Relaxed structures from a DFT study of these cases:
- an inhibitor layer of pinacolborane (bound by HBpin + H* → BC6H12O2* + H2) on amorphous Si3N4 with 4.3 NH2 and 4.3 NH per nm²
- a full inhibitor layer of pinacolborane (bound by HBpin + H* → BC6H12O2* + H2) on amorphous Si3N4 with 4.3 NH2 and 4.3 NH per nm²

They can include metastable forms and reference structures, such as a clean host or a free molecule. Learned potentials proposed many of the starting structures, and made any amorphous part.

A slab (H28N46Si31), relaxed in r2SCAN+rVV10 with the first 39 atoms held:
105
Lattice="10.7284 0 0 0.5929 10.8538 0 0 0 27.5" pbc="T T F"
H 2.188 4.547 6
H 5.754 2.33 6.18
H 10.494 4.261 6.169
H 3.997 7.335 6.398
H 6.981 8.052 6.417
H 3.483 2.948 6.589
H 6.258 10.457 6.727
H 5.228 4.859 6.786
Si 1.007 4.577 6.898
H 1.956 8.568 7.009
H 10.335 1.802 7.178
N 3.734 6.919 7.282
Si 5.192 1.868 7.478
N 3.711 2.662 7.536
N 8.811 6.255 7.483
H 2.967 10.382 7.474
N 5.474 0.144 7.553
H 8.732 0.884 7.605
H 11.187 8.916 7.608
N 0.959 6.191 7.706
Si 7.428 7.49 7.714
N 8.138 0.096 7.828
Si 4.791 5.75 7.882
Si 2.231 7.385 7.867
N 10.335 8.554 8.019
N 1.193 3.546 8.275
Si 10.277 6.88 8.401
N 3.258 10.443 8.433
Si 10.619 2.415 8.501
N 6.178 6.616 8.522
Si 6.697 0.455 8.707
N 6.376 2.136 8.839
Si 2.889 3.427 8.774
Si 9.291 9.658 8.783
Si 8.696 4.95 8.914
N 7.897 8.588 8.904
N 9.094 3.269 8.985
N 3.942 4.813 9.137
N 2.371 7.853 9.543
Si 2.262 0.796 9.616
N 0.541 1.135 9.556
Si 3.484 9.262 9.631
Si 7.498 3.028 9.839
N 9.795 5.969 9.783
N 7.276 4.741 9.896
N 3.08 2.261 9.997
N 4.979 8.627 9.999
Si 6.638 8.919 10.039
Si 6.423 6.199 10.215
N 7.104 10.532 10.345
N 9.649 10.518 10.316
Si 3.922 5.091 10.826
N 3.425 10.561 10.811
Si 10.532 0.265 10.899
Si 1.964 7.063 11.103
N 7.032 7.591 11.099
N 5.012 6.282 11.248
N 2.298 5.337 11.283
Si 10.028 5.746 11.438
N 7.794 2.456 11.457
Si 8.428 10.336 11.509
Si 3.652 2.448 11.625
N 4.638 3.788 11.601
Si 4.702 7.944 11.613
N 0.965 9.675 11.613
N 10.509 4.113 11.788
N 11.107 7.047 11.757
N 3.035 7.986 12.144
N 4.739 1.27 12.25
N 10.499 1.357 12.263
Si 9.446 2.758 12.27
Si 4.374 10.705 12.269
Si 1.427 4.236 12.366
Si 10.637 8.57 12.424
N 8.959 8.859 12.373
Si 6.457 1.772 12.544
H 5.111 4.004 12.475
N 8.732 6.03 12.519
Si 7.915 7.512 12.543
N 2.216 2.7 12.577
N 5.26 9.277 12.586
Si 2.141 9.356 12.842
N 7.389 0.385 12.896
H 8.512 5.304 13.189
Si 1.278 1.386 13.265
N 2.941 10.816 13.328
H 5.764 9.119 13.452
H 7.901 10.686 13.736
N 6.229 2.894 13.821
N 9.089 3.186 13.922
N 0.861 8.791 13.873
N 1.303 4.845 13.996
N 7.029 7.632 14.035
H 0.976 5.802 14.056
H 7.064 3.318 14.21
H 9.849 3.749 14.295
H 6.402 6.867 14.252
H 8.978 2.381 14.53
H 5.519 2.686 14.506
H 2.16 4.767 14.531
H 0.961 8.133 14.63
H 7.616 7.802 14.842
N 0.854 1.646 14.908
H 0.716 2.597 15.217
H 1.45 1.15 15.554
